Relaxed structures from a DFT study of an O vacancy holding one H in amorphous In-Ga oxide (In:Ga = 2:1)

They can include metastable forms and reference structures, such as a clean host or a free molecule. Learned potentials proposed many of the starting structures, and made any amorphous part.

A periodic cell (Ga24HIn48O107, charge -1), relaxed in r2SCAN:
180
Lattice="13.1928 0 0 0 13.1928 0 0 0 13.1928" pbc="T T T"
O 9.281 3.273 0.041
O 4.572 10.476 0.056
O 3.974 2.748 0.222
O 12.229 8.139 0.272
In 8.213 9.249 0.267
In 11.393 12.17 0.269
Ga 0.327 1.759 0.447
In 4.439 7.017 0.408
In 0.904 6.657 0.543
O 6.628 2.635 0.596
O 2.825 5.726 0.625
In 3.235 11.98 0.625
O 9.636 0.585 0.842
O 6.544 8.04 0.795
In 8.139 12.323 0.777
In 0.562 9.645 0.871
O 1.742 0.363 1.072
Ga 10.777 4.369 1.059
Ga 10.629 7.558 1.141
O 5.569 5.398 1.179
Ga 5.212 3.673 1.314
In 7.482 6.179 1.288
O 4.605 0.281 1.433
O 12.34 0.729 1.548
O 1.404 2.993 1.475
O 9.705 5.933 1.664
O 7.256 10.635 1.663
In 8.419 2.217 1.761
O 9.47 8.941 1.847
In 5.354 9.636 1.837
O 12.511 5.255 1.861
O 3.811 8.298 1.878
O 1.923 10.912 1.884
O 12.2 10.989 1.891
In 3.071 1.704 2.181
O 10.407 2.978 2.284
O 0.983 7.895 2.276
O 7.365 0.307 2.428
Ga 0.505 4.068 2.644
In 0.534 12.602 2.624
O 4.381 11.32 2.828
O 4.397 3.202 2.909
O 11.378 7.725 2.874
Ga 5.625 12.768 2.974
Ga 11.456 1.663 3.126
In 10.921 9.839 3.146
O 7.354 3.181 3.301
O 7.461 6.487 3.32
In 2.696 7.756 3.578
O 9.443 11.341 3.577
O 12.762 2.918 3.718
O 1.497 5.233 3.657
In 12.972 6.722 3.705
In 9.574 6.505 3.773
In 7.977 9.849 3.772
Ga 2.794 10.896 3.767
O 2.16 0.894 3.946
O 6.047 8.947 3.853
O 4.241 6.409 3.981
O 4.86 0.869 4.065
O 12.448 0.31 4.194
Ga 5.762 2.551 4.213
Ga 5.949 7.051 4.179
O 9.828 1.41 4.278
O 1.12 11.459 4.294
O 6.625 11.74 4.295
In 8.373 12.988 4.361
O 9.525 4.57 4.479
O 9.335 8.416 4.563
Ga 8.584 2.965 4.714
O 3.268 9.408 4.736
In 3.281 4.712 4.783
O 11.816 9.863 5.002
O 1.069 7.572 5.083
In 0.641 1.892 5.228
O 11.431 6.404 5.222
Ga 3.444 0.417 5.281
O 7.152 1.597 5.258
O 5.226 3.93 5.308
In 5.44 10.417 5.441
In 12.604 11.684 5.455
O 3.615 11.775 5.474
O 2.305 3.153 5.772
In 10.971 4.452 5.925
O 6.3 6.871 5.986
In 10.773 8.383 6.105
O 7.527 9.757 6.059
O 12.14 2.671 6.355
O 9.275 2.941 6.444
In 10.413 1.126 6.502
O 8.794 12.873 6.476
O 4.348 1.164 6.729
O 1.686 0.768 6.795
O 3.428 5.916 6.751
Ga 0.8 7.487 6.865
Ga 7.449 8.05 6.851
In 2.576 10.513 6.915
O 11.843 12.916 6.929
In 6.419 0.7 6.997
In 5.509 5.058 7.001
O 4.618 9.624 7.219
O 0.562 11.06 7.234
O 6.347 11.803 7.347
Ga 2.93 2.27 7.363
O 9.176 7.568 7.352
In 8.464 11.099 7.535
O 12.33 8.104 7.612
O 2.062 8.597 7.647
O 10.383 9.963 7.636
O 0.582 5.854 7.725
In 3.958 7.704 7.811
O 10.895 4.707 7.96
O 7.314 4.762 7.981
O 4.128 3.663 8.052
H 6.597 8.265 8.143
In 0.387 12.988 8.17
In 12.249 3.066 8.44
O 1.454 3.078 8.479
In 8.751 3.264 8.461
In 2.341 4.993 8.455
O 7.14 1.738 8.64
O 10.335 1.817 8.569
In 12.325 10.052 8.574
Ga 5.202 10.968 8.591
O 3.445 11.612 8.595
O 5.242 6.368 8.826
Ga 9.644 8.579 8.885
In 12.049 6.164 8.968
O 8.216 9.724 9.234
O 12.79 1.323 9.419
O 3.449 1.43 9.551
Ga 7.142 5.667 9.595
O 2.833 6.811 9.62
O 12.207 11.931 9.618
O 8.988 12.255 9.774
In 4.881 2.977 9.851
O 10.313 7.118 9.911
O 5.617 12.437 9.902
In 10.776 0.354 9.997
O 5.236 9.731 9.992
O 0.701 9.911 10.046
Ga 3.558 12.82 10.016
O 12.412 4.301 10.093
In 1.466 1.839 10.216
O 1.579 12.804 10.184
O 8.625 4.43 10.253
O 10.638 9.729 10.331
In 7.428 0.463 10.361
In 6.643 8.216 10.363
Ga 4.371 5.906 10.511
O 12.952 7.277 10.486
O 5.928 4.654 10.647
In 1.621 8.142 10.64
O 3.283 4.33 10.677
Ga 9.056 10.688 10.822
Ga 0.382 11.537 10.874
O 9.103 1.581 11.139
O 6.152 2.01 11.173
In 9.409 5.998 11.493
In 11.501 8.285 11.516
O 4.86 7.273 11.6
In 5.611 11.117 11.624
O 7.463 9.922 11.65
In 7.549 3.51 11.939
Ga 12.421 4.308 11.885
O 3.884 12.796 11.901
O 11.492 0.436 11.967
O 1.252 2.33 12.125
O 0.736 5.169 12.333
O 6.841 12.784 12.395
Ga 10.284 1.762 12.629
O 11.069 5.376 12.589
O 7.756 5.513 12.584
O 9.672 7.843 12.617
O 13.164 11.221 12.607
In 2.455 4.023 12.68
O 1.667 8.398 12.683
O 9.576 11.151 12.728
In 5.285 1.084 12.825
O 11.945 2.899 13.063

A periodic cell (Ga24HIn48O107, charge -1), relaxed in HSE06:
180
Lattice="13.1928 0 0 0 13.1928 0 0 0 13.1928" pbc="T T T"
O 9.301 3.304 0.119
O 4.594 10.496 0.059
O 3.979 2.76 0.21
In 11.37 12.181 0.239
O 12.222 8.151 0.258
In 8.228 9.249 0.27
In 4.511 6.988 0.397
Ga 0.327 1.777 0.453
O 2.861 5.752 0.543
In 0.966 6.694 0.503
O 6.647 2.609 0.591
In 3.255 11.985 0.641
O 9.603 0.589 0.841
O 6.578 8.021 0.788
In 0.535 9.661 0.835
In 8.12 12.321 0.786
O 1.75 0.365 1.104
Ga 10.768 4.359 1.089
O 5.598 5.375 1.197
Ga 10.639 7.561 1.153
Ga 5.237 3.648 1.302
In 7.508 6.162 1.272
O 4.602 0.293 1.447
O 12.333 0.713 1.506
O 1.406 2.995 1.479
O 9.713 5.944 1.687
O 7.255 10.62 1.653
In 8.42 2.205 1.784
O 3.852 8.265 1.845
O 9.478 8.941 1.848
In 5.361 9.629 1.821
O 1.912 10.901 1.839
O 12.47 5.226 1.906
O 12.185 10.992 1.857
In 3.066 1.705 2.193
O 1.003 7.876 2.242
O 10.413 2.951 2.32
O 7.367 0.282 2.454
Ga 0.492 4.058 2.65
In 0.508 12.581 2.579
O 4.372 11.32 2.814
O 4.438 3.152 2.889
O 11.4 7.757 2.873
Ga 5.623 12.762 2.989
Ga 11.46 1.643 3.141
In 10.918 9.854 3.132
O 7.371 3.14 3.336
O 7.464 6.457 3.306
In 2.714 7.753 3.536
O 1.497 5.219 3.647
O 9.418 11.316 3.585
O 12.784 2.882 3.719
In 12.976 6.721 3.677
In 9.568 6.483 3.783
O 6.061 8.917 3.823
In 7.977 9.824 3.773
Ga 2.783 10.896 3.753
O 2.186 0.932 3.982
O 4.232 6.404 3.99
O 4.886 0.847 4.106
O 12.454 0.287 4.155
Ga 5.765 2.543 4.23
Ga 5.955 7.021 4.164
O 1.109 11.462 4.242
O 9.826 1.384 4.313
O 6.606 11.709 4.305
In 8.363 12.963 4.38
O 9.516 4.561 4.52
O 9.326 8.385 4.568
Ga 8.601 2.937 4.743
O 3.312 9.401 4.665
In 3.252 4.738 4.819
O 11.783 9.896 4.996
O 1.083 7.555 5.05
In 0.65 1.901 5.239
O 11.435 6.395 5.197
Ga 3.453 0.411 5.29
O 7.151 1.586 5.305
O 5.189 3.921 5.314
In 5.395 10.359 5.384
In 12.619 11.692 5.434
O 3.584 11.762 5.481
O 2.278 3.189 5.805
In 10.98 4.455 5.932
O 6.304 6.854 5.974
O 7.498 9.736 6.037
In 10.777 8.38 6.09
O 12.142 2.677 6.369
In 10.411 1.12 6.522
O 9.291 2.93 6.477
O 8.854 12.821 6.459
O 1.676 0.793 6.809
O 4.324 1.163 6.752
O 3.429 5.919 6.762
Ga 0.816 7.497 6.834
Ga 7.45 8.032 6.839
O 11.875 12.941 6.896
In 6.38 0.704 7.019
In 5.498 5.049 7.002
In 2.596 10.552 6.974
O 4.625 9.636 7.209
O 0.576 11.081 7.214
Ga 2.915 2.293 7.371
O 9.181 7.592 7.352
O 6.377 11.825 7.38
In 8.449 11.061 7.471
O 12.349 8.118 7.575
O 2.085 8.613 7.592
O 10.4 9.957 7.631
O 0.611 5.897 7.751
In 3.962 7.713 7.794
O 10.953 4.731 7.948
O 7.289 4.741 7.977
O 4.117 3.669 8.076
H 6.608 8.272 8.138
In 0.388 13 8.153
O 1.456 3.097 8.513
In 12.244 3.077 8.454
In 8.707 3.231 8.471
In 2.345 5.008 8.468
In 12.34 10.052 8.531
O 7.173 1.693 8.639
O 10.328 1.815 8.607
Ga 5.232 10.977 8.598
O 3.473 11.616 8.621
O 5.234 6.386 8.806
Ga 9.644 8.601 8.887
In 12.064 6.176 8.974
O 8.237 9.785 9.21
O 12.793 1.323 9.404
O 3.433 1.437 9.587
Ga 7.135 5.652 9.589
O 2.837 6.851 9.613
O 12.219 11.921 9.581
In 4.813 3.015 9.907
O 10.311 7.128 9.91
O 9.009 12.32 9.891
O 5.612 12.442 9.931
In 10.809 0.321 9.958
O 5.277 9.742 9.991
O 0.716 9.917 9.992
Ga 3.57 12.83 10.04
O 12.409 4.312 10.107
In 1.452 1.826 10.221
O 8.619 4.455 10.223
O 1.575 12.798 10.168
O 10.629 9.735 10.348
In 7.405 0.482 10.39
In 6.656 8.213 10.369
Ga 4.379 5.941 10.498
O 12.939 7.297 10.488
O 5.908 4.671 10.636
In 1.602 8.155 10.614
O 3.261 4.385 10.682
Ga 9.061 10.706 10.834
Ga 0.387 11.524 10.841
O 8.939 1.729 11.233
O 6.093 2.018 11.17
In 9.401 5.996 11.491
In 11.472 8.278 11.516
O 4.887 7.289 11.595
O 7.484 9.913 11.648
In 5.629 11.111 11.628
O 11.38 0.446 11.932
In 7.6 3.456 11.927
Ga 12.399 4.316 11.901
O 3.871 12.797 11.922
O 1.264 2.318 12.127
O 0.714 5.149 12.395
O 6.825 12.781 12.412
Ga 10.239 1.784 12.64
O 11.046 5.369 12.597
O 7.767 5.464 12.578
O 9.667 7.827 12.628
O 1.637 8.439 12.643
O 13.125 11.233 12.565
In 2.451 4.02 12.679
In 5.274 1.082 12.83
O 9.567 11.152 12.761
O 11.941 2.886 13.052

A periodic cell (Ga24In48O108), relaxed in r2SCAN:
180
Lattice="13.1928 0 0 0 13.1928 0 0 0 13.1928" pbc="T T T"
O 4.538 10.476 0.05
O 9.297 3.244 0.053
O 3.975 2.772 0.217
In 8.214 9.26 0.24
In 11.372 12.18 0.238
O 12.207 8.153 0.274
Ga 0.336 1.749 0.433
In 0.929 6.697 0.513
In 4.459 7.023 0.474
O 6.626 2.622 0.597
O 2.842 5.756 0.558
In 3.216 11.986 0.637
In 8.121 12.335 0.722
O 9.657 0.546 0.818
O 6.552 8.038 0.804
In 0.561 9.668 0.837
O 1.743 0.356 1.069
Ga 10.779 4.348 1.069
Ga 10.602 7.546 1.139
Ga 5.224 3.67 1.309
O 5.555 5.405 1.263
In 7.481 6.158 1.278
O 4.606 0.29 1.413
O 12.347 0.711 1.524
O 1.402 2.993 1.462
O 9.68 5.916 1.649
O 7.235 10.653 1.613
In 8.426 2.19 1.761
In 5.332 9.656 1.826
O 12.199 11 1.845
O 12.441 5.248 1.916
O 3.804 8.3 1.928
O 9.365 8.924 1.948
O 1.901 10.913 1.895
In 3.057 1.693 2.169
O 10.408 2.948 2.282
O 0.955 7.894 2.272
O 7.383 0.293 2.412
Ga 0.479 4.063 2.623
In 0.535 12.601 2.641
O 4.359 11.332 2.808
O 4.355 3.221 2.906
O 11.291 7.724 2.9
Ga 5.624 12.769 2.953
Ga 11.461 1.632 3.114
In 10.962 9.872 3.069
O 7.359 3.17 3.286
O 7.448 6.447 3.323
O 1.516 5.239 3.585
In 2.666 7.754 3.616
In 7.982 9.827 3.647
O 9.465 11.28 3.634
O 12.776 2.885 3.699
In 12.946 6.731 3.694
In 9.585 6.437 3.75
O 6.063 8.945 3.828
Ga 2.788 10.898 3.778
O 2.155 0.868 3.926
O 4.856 0.874 4.04
O 4.226 6.413 4.037
O 12.423 0.27 4.177
Ga 5.79 2.521 4.201
Ga 5.933 7.053 4.15
O 6.631 11.721 4.244
O 9.82 1.38 4.263
O 1.104 11.438 4.32
In 8.375 12.956 4.364
O 9.549 4.526 4.471
In 3.329 4.583 4.553
Ga 8.597 2.933 4.704
O 9.1 8.194 4.802
O 3.261 9.411 4.76
O 11.845 9.759 4.909
O 1.058 7.549 5.092
O 7.161 1.593 5.245
In 0.638 1.864 5.215
O 5.254 3.936 5.244
O 11.42 6.403 5.219
Ga 3.435 0.421 5.285
In 5.472 10.431 5.451
In 12.554 11.605 5.469
O 3.63 11.782 5.455
O 2.329 3.16 5.709
In 10.991 4.437 5.923
O 6.359 6.966 5.991
O 7.498 9.781 6.064
In 10.834 8.382 6.166
O 12.145 2.652 6.332
Ga 7.857 7.988 6.267
O 9.296 2.928 6.437
In 10.42 1.099 6.48
O 8.777 12.883 6.474
O 4.364 1.201 6.704
O 1.714 0.77 6.762
In 5.517 5.085 6.902
O 3.584 5.988 6.877
Ga 0.832 7.53 6.886
In 2.559 10.528 6.878
O 11.881 12.932 6.897
In 6.43 0.703 6.982
O 4.667 9.667 7.241
O 0.529 11.018 7.241
Ga 2.939 2.305 7.321
O 6.347 11.826 7.31
O 9.197 7.531 7.433
O 10.422 10.136 7.382
In 8.5 11.058 7.511
O 12.358 8.095 7.645
O 0.679 5.891 7.741
O 2.095 8.629 7.674
O 7.303 4.742 7.848
In 4.016 7.781 7.843
O 4.17 3.691 8.03
O 10.97 4.705 7.956
In 0.414 12.949 8.14
In 12.25 3.038 8.416
O 1.486 3.095 8.434
In 8.736 3.208 8.432
In 2.402 5.009 8.48
O 3.408 11.718 8.508
O 7.136 1.744 8.625
O 10.331 1.792 8.561
In 12.146 10.051 8.578
Ga 5.163 11.076 8.551
In 12.164 6.124 8.993
O 5.548 6.823 8.994
O 8.063 9.671 9.14
Ga 9.269 8.192 9.164
O 12.797 1.289 9.363
Ga 7.161 5.574 9.466
O 3.416 1.459 9.566
O 2.948 6.871 9.628
O 12.137 11.909 9.624
In 4.842 2.995 9.849
O 8.95 12.229 9.76
O 5.592 12.505 9.866
In 10.753 0.323 9.963
O 10.487 6.958 9.987
O 4.995 9.89 10.012
Ga 3.505 12.848 9.994
O 12.536 4.233 10.094
O 0.542 9.866 10.066
In 1.424 1.867 10.186
O 8.582 4.384 10.193
O 7.942 7.134 10.168
O 10.452 9.557 10.25
O 1.543 12.784 10.162
In 7.404 0.471 10.333
In 6.319 8.403 10.45
O 5.886 4.726 10.526
Ga 4.421 5.973 10.528
O 13.061 7.187 10.569
In 1.65 8.194 10.602
O 3.28 4.396 10.663
Ga 8.961 10.636 10.748
Ga 0.336 11.529 10.851
O 9.046 1.598 11.155
O 6.13 2.052 11.154
In 9.362 5.975 11.512
In 11.533 8.235 11.478
O 7.365 9.946 11.634
In 5.532 11.231 11.634
O 4.911 7.306 11.672
O 11.462 0.427 11.92
In 7.614 3.429 11.917
Ga 12.398 4.294 11.881
O 3.865 12.805 11.886
O 1.29 2.296 12.117
O 0.692 5.116 12.443
O 6.818 12.829 12.367
Ga 10.294 1.75 12.618
O 11.043 5.344 12.593
O 7.712 5.422 12.588
O 13.15 11.244 12.595
In 2.443 4.022 12.668
O 9.663 7.846 12.656
O 1.681 8.438 12.664
O 9.533 11.104 12.696
In 5.26 1.12 12.807
O 11.948 2.867 13.047

A periodic cell (Ga24HIn48O107, charge +1), relaxed in r2SCAN:
180
Lattice="13.1928 0 0 0 13.1928 0 0 0 13.1928" pbc="T T T"
O 9.204 3.346 0.081
In 1.198 6.937 0.095
O 12.431 8.085 0.123
O 4.572 10.401 0.105
O 3.912 2.767 0.19
In 11.335 12.236 0.272
Ga 0.267 1.706 0.415
In 4.629 7.202 0.432
In 8.324 9.26 0.448
O 6.574 2.651 0.563
In 3.229 11.924 0.65
O 9.55 0.619 0.772
In 0.551 9.715 0.817
In 8.063 12.357 0.762
Ga 10.928 7.072 0.86
O 6.617 8.041 0.936
O 1.7 0.323 1.034
Ga 10.633 4.233 1.145
Ga 5.173 3.672 1.266
O 5.479 5.423 1.254
O 4.585 0.274 1.413
O 1.35 2.949 1.428
In 7.436 6.137 1.435
O 12.282 0.691 1.497
O 9.552 5.83 1.633
O 7.204 10.715 1.671
In 8.31 2.176 1.764
In 5.37 9.687 1.934
O 1.898 10.893 1.9
O 12.171 10.968 1.855
O 12.142 5.164 1.994
O 3.848 8.273 1.953
In 3.015 1.643 2.146
O 1.066 7.807 2.114
O 10.265 2.835 2.331
O 9.122 8.889 2.324
O 7.343 0.31 2.469
Ga 0.34 4.06 2.487
O 11.323 7.682 2.636
In 0.515 12.586 2.613
O 4.293 3.203 2.844
O 4.327 11.339 2.857
In 10.888 9.801 3.022
Ga 5.606 12.765 2.986
Ga 11.387 1.598 3.148
O 7.318 3.177 3.321
O 1.476 5.22 3.368
O 7.397 6.397 3.444
O 12.719 2.866 3.632
In 12.973 6.739 3.57
In 2.662 7.763 3.621
In 9.591 6.503 3.682
In 7.988 9.845 3.842
Ga 2.762 10.904 3.835
O 9.49 11.318 3.764
O 2.116 0.836 3.899
O 6.016 8.973 3.93
O 4.814 0.875 4.047
O 12.392 0.255 4.148
O 4.182 6.401 4.097
Ga 5.775 2.491 4.218
Ga 5.892 7.079 4.216
In 3.274 4.519 4.35
O 1.058 11.429 4.289
O 6.611 11.745 4.323
O 9.807 1.384 4.371
In 8.367 12.973 4.427
O 9.539 4.57 4.464
Ga 8.595 2.976 4.724
O 3.167 9.403 4.822
O 9.111 8.114 4.933
O 11.757 9.722 4.911
In 0.588 1.883 5.15
O 11.466 6.403 5.097
O 1.084 7.462 5.099
O 5.14 3.898 5.192
Ga 3.375 0.4 5.284
O 7.139 1.602 5.292
In 12.502 11.593 5.385
In 5.478 10.453 5.531
O 3.595 11.768 5.501
O 2.253 3.203 5.607
In 10.991 4.459 5.902
O 6.358 6.929 6.013
In 10.884 8.237 6.156
O 7.51 9.734 6.159
O 12.124 2.639 6.335
Ga 7.859 7.904 6.397
In 10.414 1.133 6.525
O 9.284 2.992 6.475
O 8.758 12.893 6.566
O 1.677 0.8 6.695
O 4.294 1.197 6.696
In 5.467 5.069 6.804
Ga 0.967 7.5 6.919
In 2.595 10.45 6.941
O 11.811 12.844 6.882
In 6.348 0.694 6.992
O 3.678 6.113 7.111
Ga 2.874 2.374 7.207
O 0.57 11.034 7.19
O 4.657 9.656 7.274
O 6.298 11.814 7.354
O 9.213 7.447 7.538
O 12.463 8.116 7.614
O 10.343 9.896 7.612
In 8.426 11.096 7.572
O 7.141 4.575 7.874
O 11.145 4.815 7.918
O 0.803 5.932 7.875
O 4.126 3.648 7.958
O 2.139 8.59 7.956
In 4.269 7.806 8.13
In 0.391 13.001 8.073
O 1.469 3.115 8.398
In 12.303 3.129 8.435
In 8.635 3.168 8.461
In 12.257 10.129 8.451
O 10.313 1.86 8.595
In 2.506 5.018 8.589
Ga 5.181 10.997 8.644
O 3.397 11.571 8.64
O 7.034 1.711 8.664
O 6.192 7.144 8.784
Ga 9.638 8.608 8.953
In 12.258 6.181 9.072
O 8.137 9.706 9.242
O 12.8 1.335 9.32
Ga 7.033 5.587 9.399
O 12.155 11.973 9.534
O 3.436 1.387 9.634
In 4.852 2.941 9.747
O 3.214 6.874 9.819
In 10.78 0.359 9.936
O 10.6 7.249 9.94
O 8.963 12.287 9.881
O 5.589 12.417 9.935
O 5.18 9.714 10.033
In 1.46 1.872 10.142
O 1.51 12.762 10.148
Ga 3.479 12.782 10.054
O 12.501 4.306 10.217
O 8.497 4.551 10.178
O 0.299 9.816 10.169
In 1.755 8.319 10.339
In 7.357 0.455 10.379
O 10.546 9.795 10.381
O 5.703 4.772 10.457
In 6.747 8.35 10.466
O 3.123 4.204 10.616
O 0.086 7.117 10.69
Ga 0.26 11.579 10.847
Ga 9.031 10.729 10.942
Ga 4.195 5.831 11.056
O 8.936 1.752 11.157
O 6.079 2.072 11.16
In 9.26 6.344 11.373
In 11.789 8.475 11.378
O 5.428 7.105 11.716
In 5.577 11.114 11.678
O 7.479 9.973 11.787
O 11.385 0.491 11.913
In 7.616 3.419 11.858
O 3.846 12.723 11.925
Ga 12.325 4.438 12.001
O 1.11 2.273 12.067
H 6.755 5.999 12.195
O 6.781 12.83 12.385
O 1.841 8.732 12.456
Ga 10.21 1.814 12.604
In 2.333 3.905 12.638
O 7.551 5.526 12.569
O 10.939 5.565 12.62
O 13.061 11.275 12.582
O 3.155 5.936 12.746
In 5.201 1.094 12.781
O 9.79 7.956 12.78
O 0.611 5.038 12.896
O 9.562 11.146 12.863
O 11.807 2.964 13.099

A periodic cell (Ga24HIn48O107, charge +1), relaxed in HSE06:
180
Lattice="13.1928 0 0 0 13.1928 0 0 0 13.1928" pbc="T T T"
O 9.187 3.33 0.111
O 4.59 10.433 0.106
O 3.906 2.79 0.165
In 1.21 6.927 0.188
O 12.429 8.06 0.156
In 11.335 12.228 0.231
Ga 0.263 1.714 0.408
In 8.323 9.255 0.438
In 4.657 7.164 0.463
O 6.561 2.636 0.579
In 3.243 11.94 0.654
O 9.527 0.61 0.767
In 0.534 9.734 0.759
In 8.061 12.342 0.76
Ga 10.928 7.031 0.885
O 6.639 8.025 0.94
O 1.699 0.34 1.048
Ga 10.621 4.198 1.154
Ga 5.158 3.661 1.267
O 5.5 5.405 1.289
O 4.572 0.3 1.42
O 1.333 2.964 1.413
In 7.45 6.133 1.44
O 12.276 0.677 1.453
O 9.552 5.809 1.648
O 7.199 10.698 1.654
In 8.296 2.148 1.771
O 1.879 10.9 1.833
O 12.156 10.951 1.812
In 5.363 9.692 1.923
O 12.13 5.142 1.969
O 3.874 8.259 1.952
In 2.996 1.649 2.15
O 1.084 7.784 2.151
O 10.257 2.795 2.337
O 9.141 8.902 2.295
O 7.345 0.283 2.477
Ga 0.318 4.046 2.496
In 0.497 12.562 2.563
O 11.321 7.659 2.656
O 4.267 3.199 2.837
O 4.315 11.352 2.837
In 10.888 9.8 3.006
Ga 5.602 12.771 2.993
Ga 11.386 1.569 3.149
O 7.335 3.128 3.355
O 1.449 5.193 3.384
O 7.411 6.388 3.441
O 12.719 2.834 3.626
In 12.985 6.741 3.587
In 2.686 7.776 3.629
In 9.603 6.478 3.695
O 9.462 11.301 3.737
In 7.986 9.828 3.805
Ga 2.776 10.921 3.846
O 2.13 0.871 3.921
O 6.03 8.957 3.915
O 12.399 0.226 4.097
O 4.827 0.876 4.064
O 4.18 6.391 4.103
Ga 5.9 7.06 4.211
O 1.064 11.43 4.232
Ga 5.796 2.472 4.261
In 3.271 4.505 4.33
O 6.592 11.727 4.322
O 9.807 1.359 4.39
In 8.363 12.943 4.444
O 9.563 4.55 4.473
Ga 8.627 2.948 4.732
O 3.216 9.414 4.789
O 9.127 8.11 4.908
O 11.745 9.754 4.892
O 11.475 6.4 5.102
O 1.104 7.461 5.088
In 0.594 1.897 5.154
O 5.131 3.892 5.193
Ga 3.376 0.411 5.289
O 7.141 1.565 5.335
In 12.536 11.6 5.366
In 5.479 10.425 5.522
O 3.583 11.775 5.51
O 2.248 3.228 5.618
In 11 4.458 5.91
O 6.38 6.905 6
In 10.895 8.259 6.136
O 7.514 9.723 6.141
O 12.129 2.653 6.338
Ga 7.873 7.898 6.364
In 10.413 1.13 6.54
O 9.287 2.987 6.489
O 8.832 12.832 6.542
O 1.669 0.826 6.702
O 4.281 1.204 6.707
In 5.454 5.06 6.805
O 11.854 12.884 6.827
Ga 0.987 7.51 6.906
In 6.313 0.691 7.022
In 2.619 10.484 6.987
Ga 2.864 2.395 7.211
O 3.702 6.112 7.159
O 0.589 11.062 7.16
O 4.678 9.67 7.282
O 6.33 11.819 7.37
O 9.233 7.48 7.502
In 8.442 11.068 7.539
O 12.478 8.128 7.576
O 10.393 9.899 7.622
O 7.101 4.552 7.889
O 11.173 4.824 7.904
O 0.814 5.964 7.895
O 2.176 8.601 7.874
O 4.114 3.644 7.988
In 4.259 7.824 8.145
In 0.38 13.016 8.055
O 1.467 3.123 8.418
In 12.295 3.138 8.444
In 12.319 10.111 8.449
In 8.609 3.148 8.463
O 10.308 1.856 8.605
In 2.495 5.027 8.591
O 7.104 1.645 8.657
Ga 5.217 11.005 8.659
O 3.437 11.588 8.659
O 6.163 7.142 8.8
Ga 9.661 8.617 8.932
In 12.245 6.199 9.056
O 8.186 9.734 9.234
O 12.793 1.342 9.306
Ga 6.981 5.569 9.407
O 12.168 11.972 9.507
O 3.431 1.411 9.686
In 4.771 2.998 9.826
O 3.175 6.933 9.84
In 10.792 0.348 9.927
O 10.551 7.225 9.915
O 8.987 12.308 9.94
O 5.248 9.727 10.04
O 0.504 9.923 10.033
O 5.6 12.427 9.956
In 1.441 1.86 10.143
O 1.522 12.804 10.13
Ga 3.495 12.802 10.068
O 12.478 4.334 10.21
O 8.442 4.523 10.174
In 7.364 0.457 10.397
In 1.721 8.323 10.403
O 10.587 9.781 10.404
O 5.643 4.811 10.476
In 6.778 8.322 10.481
O 3.08 4.264 10.624
O 13.189 7.214 10.639
Ga 0.292 11.593 10.808
Ga 9.055 10.723 10.933
Ga 4.153 5.889 11.073
O 8.912 1.764 11.184
O 6.066 2.091 11.153
In 9.165 6.373 11.341
In 11.643 8.37 11.453
O 5.388 7.138 11.737
In 5.603 11.111 11.68
O 7.503 9.977 11.783
O 11.361 0.498 11.901
In 7.621 3.398 11.873
O 3.849 12.735 11.936
Ga 12.289 4.468 11.995
O 1.099 2.282 12.06
H 6.739 5.946 12.209
O 6.775 12.839 12.4
O 1.805 8.703 12.492
O 13.05 11.276 12.53
Ga 10.193 1.807 12.611
In 2.307 3.917 12.637
O 7.524 5.481 12.588
O 10.9 5.589 12.589
In 5.197 1.1 12.781
O 0.603 5.078 12.839
O 3.148 5.937 12.791
O 9.798 7.943 12.794
O 9.567 11.143 12.87
O 11.784 2.982 13.085
